Relaxed structures: amorphous SiO2/HfO2 with an oxide layer of 50% W and 50% Yb

Each slab has the added oxide between SiO2 below and HfO2 above. Learned potentials melted, quenched and relaxed it. DFT then relaxed only its middle, for up to 12 steps.

A slab (Hf24O114Si24W4Yb4), relaxed in r2SCAN:
170
Lattice="10.5 0 0 0 10.5 0 0 0 30" pbc="T T F"
O 0.218 3.483 5.446
O 7.656 1.917 5.52
O 2.867 2.865 5.484
O 5.545 3.432 5.451
O 0.972 0.906 5.583
O 0.403 8.743 5.64
O 8.999 10.304 5.639
O 10.279 6.094 5.757
O 8.203 4.44 5.855
Si 1.363 2.436 5.973
Si 7.058 3.302 6.068
Si 9.795 4.607 6.207
O 2.228 7.192 6.169
Si 0.024 10.211 6.161
Si 4.264 2.882 6.33
Si 7.805 0.562 6.384
Si 0.621 7.326 6.38
O 6.435 10.212 6.38
O 4.045 9.175 6.63
O 4.459 1.349 6.859
Si 3.308 7.849 7.178
Si 5.028 10.358 7.163
O 4.31 6.599 7.468
O 1.403 2.57 7.595
O 6.815 3.069 7.638
O 4.238 3.925 7.588
O 10.083 4.404 7.818
O 0.079 10.281 7.798
O 8.265 0.832 7.929
O 2.075 5.135 8
O 0.199 7.421 7.964
Si 3.682 5.298 8.221
Si 1.043 3.939 8.394
O 2.537 8.238 8.567
O 5.268 10.115 8.742
Si 9.358 0.05 8.851
Si 7.039 3.802 9.097
O 8.696 9.054 9.079
Si 1.143 7.812 9.24
O 8.303 4.792 9.423
O 5.876 4.914 9.466
O 3.552 5.296 9.85
O 0.901 3.588 9.992
O 0.728 9.033 10.208
O 9.798 0.611 10.298
O 7.048 2.697 10.299
O 1.237 6.589 10.27
Si 5.376 9.986 10.317
O 7.479 7.127 10.505
Si 8.007 8.638 10.462
O 2.375 0.508 10.704
Si 4.851 5.11 10.757
Si 8.178 5.666 10.796
O 6.89 9.742 10.756
O 5.052 0.98 10.935
O 4.468 8.825 10.96
Si 10.439 9.919 11.267
O 9.548 6.052 11.468
Si 1.064 3.526 11.615
O 5.016 3.706 11.585
O 9.09 8.986 11.68
W 3.429 1.346 11.75
Si 6.616 3.306 11.774
O 4.936 6.347 11.767
Si 0.602 6.382 11.752
O 7.358 4.766 11.875
O 2.565 2.944 11.95
O 1.175 4.972 12.305
Si 4.717 7.859 12.299
O 0.022 2.565 12.405
O 0.584 0.008 12.623
O 0.762 7.605 12.735
O 6.776 2.41 13.051
O 6.027 8.469 13.061
O 3.522 0.491 13.297
O 3.544 8.118 13.378
Si 10.44 1.304 13.488
O 8.9 0.763 13.627
Yb 8.246 8.886 13.774
O 8.249 6.838 14.297
Yb 4.828 9.668 14.503
Yb 1.497 8.133 14.618
Hf 7.335 1.409 14.706
O 4.512 4.161 14.699
O 0.668 1.602 14.868
O 6.914 10.016 14.934
O 0.587 6.225 15.159
O 9.891 8.938 15.15
O 5.194 1.449 15.282
W 9.331 6.202 15.591
O 3.349 9.032 15.807
W 4.584 3.049 16.007
O 8.72 4.58 15.992
O 8.323 1.98 16.213
O 2.929 2.977 16.716
O 1.226 8.569 16.921
Yb 0.824 2.294 16.956
O 5.989 3.582 17.026
O 9.171 7.091 17.111
Hf 9.693 9.27 17.186
Hf 7.987 3.306 17.648
W 2.839 9.204 17.619
O 2.635 0.455 17.877
O 10.249 0.624 17.866
O 7.902 9.23 17.98
O 9.903 3.534 18.145
O 4.582 8.787 18.12
O 7.821 4.97 18.959
O 4.602 5.077 19.046
O 10.104 8.521 19.049
O 4.792 1.683 19.111
O 7.929 1.833 19.077
O 1.344 2.416 19.124
O 2.362 8.467 19.298
O 1.149 5.519 19.465
Hf 10.045 1.571 19.772
Hf 9.755 5.057 19.825
Hf 8.06 8.644 19.818
Hf 2.944 1.505 19.876
Hf 2.949 5.163 20.092
Hf 6.2 5.23 20.148
O 6.452 7.321 20.061
Hf 4.863 8.631 20.135
Hf 6.31 1.529 20.268
O 6.478 9.92 20.287
O 1.216 0.316 20.367
Hf 0.794 8.966 20.458
O 3.311 3.325 20.747
O 9.456 3.33 20.724
O 9.066 6.818 20.672
O 3.8 10.289 20.73
O 9.198 10.263 20.678
O 6.472 3.416 20.776
O 3.78 6.883 20.757
O 5.16 1.601 22.294
O 10.411 1.602 22.296
O 5.163 5.103 22.296
O 10.413 5.102 22.297
O 5.162 8.601 22.297
O 10.412 8.601 22.296
O 2.633 1.599 22.49
O 7.884 1.599 22.49
O 2.633 5.098 22.491
O 7.884 5.098 22.491
O 2.634 8.597 22.491
O 7.884 8.598 22.491
Hf 3.747 3.348 22.779
Hf 8.999 3.348 22.779
Hf 3.749 6.848 22.781
Hf 8.998 6.849 22.78
Hf 3.747 10.348 22.779
Hf 8.998 10.349 22.778
Hf 1.162 1.597 23.88
Hf 6.411 1.597 23.88
Hf 1.162 5.097 23.882
Hf 6.412 5.097 23.881
Hf 1.162 8.595 23.881
Hf 6.412 8.596 23.88
O 2.308 3.347 24.305
O 7.558 3.347 24.304
O 5.116 3.351 24.251
O 10.365 3.351 24.254
O 2.307 6.845 24.304
O 7.556 6.846 24.303
O 5.115 6.851 24.255
O 10.365 6.852 24.256
O 2.307 10.347 24.302
O 7.557 10.346 24.302
O 5.115 10.352 24.252
O 10.366 10.351 24.253

A slab (Hf24O114Si24W4Yb4), relaxed in r2SCAN:
170
Lattice="10.5 0 0 0 10.5 0 0 0 30" pbc="T T F"
O 1.528 5.65 5.317
O 10.086 7.745 5.416
O 2.357 2.89 5.518
O 7.409 8.107 5.504
O 4.692 8.739 5.457
O 2.846 0.21 5.565
O 0.362 1.265 5.592
O 3.949 4.829 5.942
O 2.122 8.178 5.936
Si 0.961 7.053 5.998
O 8.904 10.155 5.986
Si 1.901 1.433 6.08
Si 2.369 4.428 6.072
Si 8.849 8.543 6.137
O 8.444 2.309 6.217
O 6.804 4.389 6.23
Si 3.306 9.261 6.164
Si 5.981 8.136 6.268
Si 9.491 1.085 6.437
Si 5.364 5.053 6.711
O 5.612 6.641 6.751
Si 8.04 3.655 7.041
O 9.398 4.539 7.293
O 1.598 4.3 7.527
O 0.579 6.617 7.515
O 6.166 9.104 7.576
O 1.927 1.31 7.713
O 8.875 8.168 7.711
O 3.611 9.394 7.763
O 9.86 1.13 8.025
Si 0.256 5.11 8.031
O 5.057 4.369 8.142
O 7.438 3.297 8.518
Si 4.966 9.235 8.655
Si 0.757 1.27 8.829
Si 6.139 3.92 9.323
Si 8.813 8.169 9.286
O 5.029 0.211 9.383
O 0.281 5.041 9.629
O 0.49 2.461 9.812
O 8.184 6.767 9.758
O 1.139 10.455 9.75
O 4.836 8.164 9.858
O 10.287 8.201 9.914
O 7.954 9.421 9.871
O 5.729 2.634 10.229
O 6.301 5.218 10.316
O 2.345 8.025 10.294
Si 1.065 8.988 10.412
Si 0.768 3.833 10.611
Si 5.316 1.128 10.674
O 2.412 3.774 10.797
Si 7.245 6.387 11.025
Si 3.766 8.047 11.112
Si 7.406 9.447 11.413
O 6.375 0.219 11.559
O 3.962 1.546 11.569
O 6.818 7.917 11.632
O 4.048 6.658 11.899
Si 3.123 2.955 12.001
O 0.004 3.878 11.975
O 0.918 9.19 12.057
O 3.632 9.337 12.113
O 7.959 5.691 12.274
O 8.731 9.767 12.328
O 3.93 4.079 12.815
O 2.005 2.136 12.869
Si 10.137 9.567 13.095
Hf 2.533 0.15 13.151
Si 4.193 5.654 13.205
O 0.383 0.394 13.636
O 5.764 5.579 13.643
Yb 10.414 2.662 13.717
O 8.253 3.445 13.737
W 7.542 5.019 14.087
Yb 0.861 6.423 14.083
O 10.091 8.326 14.124
O 4.062 1.304 14.265
O 3.061 6.181 14.256
O 0.436 4.501 14.502
O 8.866 6.235 14.664
O 7.438 8.982 14.807
O 2.721 9.781 15.015
W 8.561 7.975 15.624
W 3.855 0.513 15.847
O 7.033 4.646 15.788
O 0.428 2.236 15.898
O 8.372 1.408 16.144
O 1.099 6.525 16.084
O 4.963 6.412 16.184
O 5.478 0.16 16.469
Yb 0.533 4.459 16.591
Hf 3.104 6.373 16.637
O 2.625 4.351 16.722
O 7.54 7.058 16.746
O 9.532 8.96 16.821
Si 9.713 1.862 16.892
O 3.216 1.702 16.986
O 9.354 3.412 17.439
Yb 6.824 1.71 17.474
Hf 6.118 5.529 17.501
O 5.41 3.428 17.698
O 2.811 8.028 17.746
O 9.955 1.055 18.297
Hf 3.478 3.489 18.253
O 3.982 5.469 18.518
O 1.315 10.228 18.63
O 7.578 0.014 18.67
O 0.531 4.995 18.816
O 7.802 5.321 18.813
Hf 9.745 9.405 18.782
O 5.847 7.079 18.855
O 4.335 9.72 19
O 7.557 2.647 19.309
W 2.635 9.093 19.28
O 2.241 2.488 19.45
Hf 9.224 3.999 19.358
O 0.568 7.993 19.461
O 8.248 8.214 19.523
Hf 6.27 9.105 19.48
Hf 0.961 1.242 20.238
Hf 1.012 6.236 20.346
Hf 8.069 1.141 20.428
Hf 4.506 6.367 20.429
Hf 7.585 6.55 20.433
O 2.844 7.667 20.449
O 9.838 2.506 20.576
O 9.715 10.38 20.67
O 2.704 5.215 20.842
O 9.548 5.497 20.833
O 2.379 10.283 20.82
O 6.404 0.013 20.882
O 6.068 5.177 20.869
O 6.033 7.843 21.044
O 0.897 1.146 22.499
O 4.398 1.145 22.501
O 7.9 1.147 22.5
O 0.9 6.394 22.498
O 4.399 6.395 22.496
O 7.898 6.397 22.498
O 0.902 3.868 22.694
O 4.401 3.868 22.695
O 7.9 3.87 22.694
O 0.905 9.119 22.696
O 4.401 9.118 22.696
O 7.9 9.12 22.695
Hf 2.651 4.983 22.982
Hf 6.151 4.983 22.982
Hf 9.651 4.983 22.981
Hf 2.653 10.233 22.986
Hf 6.151 10.234 22.985
Hf 9.652 10.233 22.983
Hf 0.901 2.397 24.083
Hf 4.401 2.398 24.085
Hf 7.901 2.398 24.083
Hf 0.902 7.646 24.082
Hf 4.4 7.645 24.083
Hf 7.9 7.647 24.082
O 2.649 1.105 24.455
O 6.15 1.105 24.455
O 9.651 1.101 24.455
O 2.651 3.546 24.512
O 6.151 3.545 24.509
O 9.651 3.542 24.506
O 2.653 6.354 24.452
O 6.149 6.354 24.453
O 9.649 6.351 24.453
O 2.651 8.795 24.514
O 6.15 8.794 24.511
O 9.651 8.791 24.506

A slab (Hf24O114Si24W4Yb4), relaxed in r2SCAN:
170
Lattice="10.5 0 0 0 10.5 0 0 0 30" pbc="T T F"
O 2.196 9.582 5.235
O 3.457 1.497 5.374
O 4.907 9.695 5.394
O 2.229 6.995 5.52
O 3.56 4.339 5.617
O 10.252 8.343 5.75
Si 3.481 10.419 5.805
Si 1.383 8.343 5.954
O 7.583 8.795 6.005
Si 3.714 2.834 6.304
Si 2.72 5.62 6.284
O 10.402 2.577 6.515
Si 6.082 9.27 6.47
O 9.355 0.16 6.59
O 1.267 4.969 6.605
Si 9.071 9.065 6.661
O 5.261 2.635 6.824
O 6.335 0.138 7.285
Si 0.986 3.529 7.279
O 5.471 8.047 7.334
Si 9.438 1.567 7.371
O 2.467 2.821 7.401
O 3.37 10.364 7.446
O 7.912 2.169 7.524
O 3.667 6.087 7.53
Si 6.341 1.71 7.641
O 1.453 8.596 7.56
O 9.073 8.654 8.25
Si 4.519 7.212 8.343
Si 2.511 9.425 8.464
O 0.241 3.894 8.652
O 10.253 1.353 8.765
O 9.43 6.233 8.99
O 5.722 1.847 9.147
O 3.45 8.221 9.054
O 5.537 6.543 9.409
Si 9.12 7.72 9.586
O 1.685 10.232 9.599
Si 10.364 5.064 9.681
Si 0.393 0.608 10.003
O 1.171 5.821 10.269
O 7.646 7.915 10.262
Si 5.824 1.963 10.749
Si 6.343 7.057 10.732
O 9.564 10.393 10.65
O 10.263 7.896 10.779
O 9.653 4.271 10.92
O 0.784 1.697 11.126
O 7.374 1.68 11.056
O 2.795 3.39 11.228
O 5.405 3.459 11.299
O 3.901 5.723 11.448
Si 1.041 7.019 11.395
O 2.429 7.893 11.423
O 4.808 0.962 11.562
O 6.972 5.823 11.602
O 5.231 7.88 11.623
Si 4.072 4.188 11.851
W 8.701 0.708 12.11
Si 1.777 2.502 12.103
Si 3.787 7.247 12.072
Si 9.733 3.845 12.474
O 7.393 10.171 12.687
O 8.996 2.447 12.821
O 0.878 6.378 12.863
Si 4.1 0.798 13.028
O 2.608 1.487 13.015
O 0.82 3.567 12.958
Si 7.562 5.779 13.123
O 8.96 4.969 13.319
O 9.832 10.498 13.331
O 3.949 4.137 13.506
O 3.978 9.849 13.618
O 3.487 7.038 13.654
O 7.655 7.209 13.742
O 6.488 4.784 13.925
O 4.971 1.784 14.068
Yb 8.502 9.004 14.228
Yb 2.174 5.409 14.255
W 5.639 3.386 14.719
Yb 3.486 8.635 15.218
O 7.098 2.574 15.363
O 9.988 8.377 15.592
O 5.279 7.493 15.709
O 7.288 9.933 15.66
O 2.158 3.833 16.099
O 1.754 9.768 16.055
O 4.892 4.084 16.189
O 2.466 6.429 16.16
O 9.628 0.426 16.485
O 4.689 9.801 16.613
W 0.19 9.503 16.824
Hf 7.621 1.107 16.857
Hf 6.476 8.559 16.925
O 3.192 1.487 17.043
Yb 4.538 6.16 17.025
O 7.84 7.119 17.013
Si 4.465 0.567 17.545
O 5.744 1.517 17.467
W 2.635 3.132 17.665
O 0.015 7.672 17.924
O 8.261 2.556 18.021
O 2.971 8.038 17.989
Hf 1.664 6.567 18.154
O 3.183 4.921 18.339
O 7.339 10.008 18.315
O 1.047 2.833 18.373
O 5.408 7.663 18.425
Hf 8.896 6.417 18.462
O 0.451 10.049 18.623
O 0.094 5.211 18.906
O 7.378 4.988 19.037
O 4.04 10.493 19.041
O 3.644 2.756 19.431
Hf 7.658 2.979 19.78
Hf 3.904 8.257 19.755
O 2.556 6.688 20.031
O 8.118 7.317 19.991
O 9.522 1.839 20.188
Hf 0.269 3.522 20.205
O 6.523 1.457 20.281
Hf 7.157 10.131 20.314
Hf 0.204 0.184 20.441
Hf 3.704 4.951 20.441
Hf 3.382 1.023 20.635
O 4.962 6.625 20.599
O 1.565 1.699 20.682
Hf 6.813 6.006 20.671
O 2.252 9.676 20.843
O 5.622 4.189 20.942
O 5.458 9.286 20.933
O 8.94 4.143 20.96
O 1.964 4.205 21.031
O 9.018 9.665 20.96
O 0.244 0.187 22.583
O 3.741 0.185 22.583
O 7.243 0.186 22.585
O 0.244 5.438 22.601
O 3.744 5.437 22.602
O 7.246 5.439 22.601
O 0.246 2.915 22.792
O 3.749 2.913 22.791
O 7.248 2.915 22.793
O 0.245 8.16 22.784
O 3.746 8.161 22.786
O 7.245 8.16 22.785
Hf 1.998 4.029 23.087
Hf 5.497 4.029 23.088
Hf 8.996 4.031 23.087
Hf 1.995 9.278 23.068
Hf 5.496 9.277 23.067
Hf 8.996 9.276 23.068
Hf 0.246 1.44 24.171
Hf 3.747 1.439 24.171
Hf 7.247 1.44 24.172
Hf 0.245 6.696 24.181
Hf 3.745 6.697 24.181
Hf 7.245 6.697 24.182
O 8.998 0.15 24.536
O 1.997 0.152 24.536
O 5.494 0.152 24.535
O 1.997 2.59 24.607
O 5.498 2.59 24.61
O 8.997 2.589 24.609
O 1.993 5.405 24.556
O 5.495 5.405 24.556
O 8.994 5.405 24.557
O 1.994 7.846 24.601
O 5.495 7.847 24.603
O 8.995 7.846 24.603

A slab (Hf24O114Si24W4Yb4), relaxed in r2SCAN:
170
Lattice="10.5 0 0 0 10.5 0 0 0 30" pbc="T T F"
O 2.8 1.732 5.276
O 3.78 4.45 5.369
O 2.109 9.531 5.508
O 5.702 6.305 5.624
O 2.849 6.98 5.701
Si 4.111 5.93 6.02
Si 3.501 2.99 6.058
O 8.087 7.658 6.094
Si 2.239 0.499 6.207
Si 1.842 8.138 6.35
O 0.204 7.961 6.406
O 4.866 2.257 6.548
O 8.111 5.045 6.497
Si 7.133 6.383 6.496
O 0.777 1.049 6.633
O 9.102 10.183 6.612
O 8.94 2.442 6.921
Si 9.228 8.556 6.864
Si 9.775 1.052 7.221
O 2.535 3.349 7.323
O 3.264 0.193 7.488
Si 8.142 3.76 7.522
O 4.159 5.885 7.644
O 6.579 3.515 7.8
O 2.259 8.384 7.919
Si 5.511 2.351 8.023
O 6.653 6.576 8.038
O 4.837 8.443 8.052
Si 3.508 9.333 8.382
Si 5.133 6.892 8.487
O 8.918 8.432 8.454
O 6.283 1.079 8.668
O 9.939 0.973 8.841
Si 2.794 3.078 8.892
O 8.663 4.085 9.033
O 4.367 2.756 9.091
O 1.889 1.751 9.388
O 2.347 4.284 9.902
O 3.59 9.803 9.928
Si 0.478 1.223 10.012
O 4.678 6.645 10.012
Si 9.296 9.168 9.978
Si 6.954 0.863 10.142
O 7.96 10.089 10.232
Si 8.888 3.306 10.475
O 7.684 2.223 10.6
O 0.197 10.141 10.566
O 10.283 2.491 10.765
O 9.452 7.89 10.975
O 5.638 0.699 11.052
O 6.683 5.545 11.072
Si 5.121 5.777 11.302
Si 4.404 10.207 11.279
Si 2.743 4.148 11.485
O 4.366 4.343 11.515
O 8.853 4.387 11.677
O 2.337 2.642 11.878
O 5.048 8.931 11.999
Si 7.664 5.266 12.332
O 3.351 0.349 12.364
O 2.17 5.16 12.591
Si 9.502 7.561 12.597
O 2.607 8.082 12.551
O 4.796 6.507 12.701
O 8.175 6.686 12.92
Si 4.164 7.988 12.982
Si 2.776 1.695 13.1
O 0.188 6.582 13.185
O 9.822 8.954 13.316
O 6.805 4.487 13.445
Yb 1.329 9.381 13.446
O 6.055 1.662 13.597
Si 0.995 5.293 13.725
O 1.479 1.04 13.85
O 8.841 1.562 13.773
O 0.261 3.9 13.871
O 3.666 2.577 14.084
Hf 5.309 3.685 14.423
O 4.272 8.297 14.55
W 7.353 1.399 14.74
Yb 0.025 2.216 14.985
O 1.615 5.621 15.291
O 4.487 4.987 15.503
O 1.643 8.561 15.648
O 7.036 10.29 15.571
O 6.777 2.912 15.757
Yb 3.526 6.811 15.753
O 9.648 9.405 16.112
O 8.838 1.499 16.348
O 1.111 0.671 16.508
O 4.108 0.897 16.481
O 10.194 3.857 16.572
O 8.163 7.018 16.591
O 2.271 2.989 16.953
O 5.315 7.128 16.992
W 0.693 9.245 17.005
Hf 1.303 4.817 17.186
Hf 8.157 10.293 17.232
W 2.703 1.269 17.379
Yb 8.361 3.213 17.513
W 6.871 6.889 17.724
O 2.589 6.525 17.776
O 6.971 4.981 18.115
O 0.215 7.889 18.117
O 2.303 9.866 18.173
O 7.115 1.213 18.288
O 7.069 8.85 18.348
O 9.909 10.319 18.49
O 10.402 5.399 18.738
O 10.006 2.531 18.942
O 2.718 4.433 19.06
O 3.226 1.484 19.194
Hf 3.095 6.489 19.692
O 6.652 6.793 19.708
O 4.362 8.138 19.866
Hf 10.236 0.913 20.049
O 7.904 3.203 19.984
Hf 10.407 7.175 19.993
Hf 6.625 1.577 20.112
Hf 3.118 9.683 20.084
O 5.287 3.056 20.201
Hf 10.19 4.079 20.248
Hf 6.628 4.777 20.184
O 1.789 8.031 20.203
Hf 3.159 3.183 20.406
O 8.746 8.207 20.433
Hf 6.853 8.621 20.354
O 5.17 0.129 20.659
O 8.323 0.499 20.747
O 4.708 5.492 20.732
O 1.432 0.153 20.773
O 1.211 2.777 20.752
O 8.643 5.487 20.774
O 1.236 5.661 20.788
O 3.181 4.207 22.353
O 6.681 4.206 22.355
O 10.18 4.208 22.357
O 3.181 9.456 22.354
O 6.68 9.457 22.355
O 10.179 9.458 22.353
O 3.181 1.483 22.55
O 10.182 6.736 22.547
O 6.681 1.484 22.551
O 10.18 1.484 22.551
O 3.181 6.734 22.552
O 6.682 6.733 22.551
Hf 1.43 0.371 22.836
Hf 4.931 0.371 22.838
Hf 8.429 0.372 22.838
Hf 1.43 5.622 22.839
Hf 4.931 5.622 22.839
Hf 8.431 5.621 22.838
Hf 3.181 2.957 23.937
Hf 6.681 2.958 23.939
Hf 10.181 2.957 23.939
Hf 3.181 8.207 23.938
Hf 6.682 8.206 23.938
Hf 10.181 8.206 23.937
O 1.434 4.252 24.311
O 4.927 4.252 24.312
O 8.427 4.253 24.313
O 1.429 9.502 24.309
O 4.93 9.501 24.311
O 8.429 9.502 24.311
O 1.43 1.811 24.361
O 4.931 1.811 24.363
O 8.431 1.813 24.363
O 1.43 7.061 24.363
O 4.931 7.061 24.363
O 8.433 7.061 24.363

A slab (Hf24O114Si24W4Yb4), relaxed in r2SCAN:
170
Lattice="10.5 0 0 0 10.5 0 0 0 30" pbc="T T F"
O 2.996 5.014 5.134
O 5.366 3.873 5.534
O 5.246 6.572 5.474
Si 4.455 5.193 5.837
O 0.257 4.085 6.098
O 7.318 8.254 6.069
Si 1.819 4.564 6.201
O 7.016 1.911 6.273
O 10.146 8.079 6.423
Si 5.887 7.631 6.559
O 3.101 0.407 6.655
O 2.465 3.141 6.722
Si 5.922 2.995 6.795
O 4.772 8.794 6.812
O 1.563 6.036 6.865
Si 8.675 8.676 6.907
O 8.685 10.321 6.955
O 2.119 8.527 7.241
Si 8.118 1.306 7.307
Si 0.922 7.451 7.304
Si 3.167 1.871 7.403
O 9.255 2.443 7.418
Si 3.418 9.474 7.388
O 4.248 5.209 7.494
O 4.739 2.2 7.551
Si 10.026 3.853 7.551
O 6.521 4.073 7.886
O 6.17 6.789 7.932
O 9.201 5.213 7.952
O 8.483 7.932 8.332
Si 5.619 5.339 8.405
O 7.323 1.287 8.722
O 0.644 3.569 8.705
O 0.328 7.123 8.797
O 2.486 1.594 8.858
Si 9.276 6.598 8.851
O 3.622 9.763 8.99
Si 2.57 0.233 9.78
O 5.319 5.419 9.952
O 1.348 9.787 10.166
Si 7.219 1.3 10.342
Si 0.749 3.52 10.35
O 8.578 6.374 10.255
O 3.795 7.601 10.698
O 5.7 1.04 10.761
O 9.874 4.202 10.838
O 1.989 4.476 10.818
O 7.625 2.805 10.867
O 4.223 3.143 11.046
O 7.95 0.04 11.075
Si 4.888 6.518 11.088
O 3.21 0.694 11.2
O 0.81 2.144 11.287
Si 4.458 1.623 11.543
Yb 1.998 8.311 11.459
Si 7.891 6.664 11.676
O 6.319 7.02 11.668
Si 8.641 3.717 11.766
Si 3.288 4.249 11.761
O 4.108 5.567 12.164
O 8.587 8.089 12.178
Si 8.651 9.745 12.316
O 10.132 10.451 12.265
O 8.069 5.146 12.375
Si 0.02 1.523 12.618
O 9.232 2.582 12.812
O 3.038 9.291 13.02
O 4.628 1.67 13.184
O 2.902 3.654 13.218
O 0.956 7.441 13.21
O 5.735 8.962 13.795
O 8.132 10.044 13.838
Si 3.93 2.798 14.12
O 0.514 1.395 14.151
W 4.045 9.115 14.479
W 0.516 7.724 14.945
O 5.077 3.639 14.956
O 9.234 7.886 14.99
O 3.157 7.631 15.111
O 6.935 6.531 15.223
Hf 7.211 8.577 15.167
Yb 8.836 1.045 15.376
O 3.017 2.392 15.364
O 7.545 2.622 15.424
O 3.593 10.49 15.492
O 0.966 9.329 15.6
Yb 1.612 0.899 16.002
Si 6.252 3.226 16.035
O 0.925 6.432 16.107
O 9.185 5.282 16.257
O 5.259 8.626 16.273
O 7.422 10.165 16.434
W 7.678 5.951 16.837
O 10.238 1.326 16.873
Hf 3.479 3.516 17.03
O 6.422 4.564 16.956
O 3.469 5.418 16.993
O 5.396 2.305 17.129
Hf 3.683 7.336 17.089
O 7.596 7.793 17.281
O 1.768 2.805 17.529
Hf 6.319 9.391 18.009
Yb 0.197 5.496 18.067
O 2.197 7.948 18.097
O 1.873 0.174 18.426
O 5.078 7.656 18.54
O 4.67 0.242 18.699
O 8.261 5.596 18.669
Hf 0.428 1.818 18.781
O 9.864 3.551 18.769
O 10.078 7.374 18.842
O 4.101 3.298 18.928
O 9.879 0.048 19.038
O 7.051 0.777 18.994
W 5.53 1.941 19.143
Hf 0.771 8.982 19.093
O 1.659 4.976 19.502
O 6.739 3.192 19.676
O 7.32 8.897 19.73
Hf 8.585 3.881 20.231
Hf 3.099 0.121 20.274
O 1.969 1.998 20.299
Hf 8.542 7.178 20.252
Hf 8.468 0.047 20.383
Hf 2.848 3.894 20.428
O 6.781 6.315 20.527
Hf 5.071 7.165 20.455
O 9.333 1.985 20.75
O 1.8 9.253 20.672
O 4.691 1.748 20.791
O 4.198 5.43 20.865
O 9.547 5.486 20.91
O 9.576 8.92 20.911
O 4.51 9.086 20.904
O 3.123 0.253 22.514
O 8.374 0.253 22.503
O 3.124 3.731 22.512
O 8.375 3.73 22.505
O 3.137 7.241 22.509
O 8.388 7.241 22.5
O 0.404 0.243 22.71
O 5.652 0.243 22.709
O 0.405 3.736 22.71
O 5.653 3.736 22.709
O 0.415 7.24 22.7
O 5.663 7.241 22.697
Hf 4.536 1.99 23
Hf 9.788 1.989 22.993
Hf 4.548 5.489 22.991
Hf 9.801 5.488 22.986
Hf 4.548 8.991 22.993
Hf 9.8 8.99 22.985
Hf 1.878 0.241 24.101
Hf 7.131 0.242 24.092
Hf 1.88 3.736 24.1
Hf 7.131 3.736 24.093
Hf 1.886 7.238 24.093
Hf 7.138 7.239 24.085
O 0.73 1.989 24.523
O 3.174 1.992 24.482
O 5.983 1.991 24.521
O 8.425 1.991 24.472
O 0.741 5.492 24.517
O 3.182 5.489 24.464
O 5.993 5.494 24.513
O 8.433 5.488 24.455
O 0.74 8.986 24.516
O 3.182 8.992 24.465
O 5.994 8.988 24.515
O 8.433 8.993 24.454
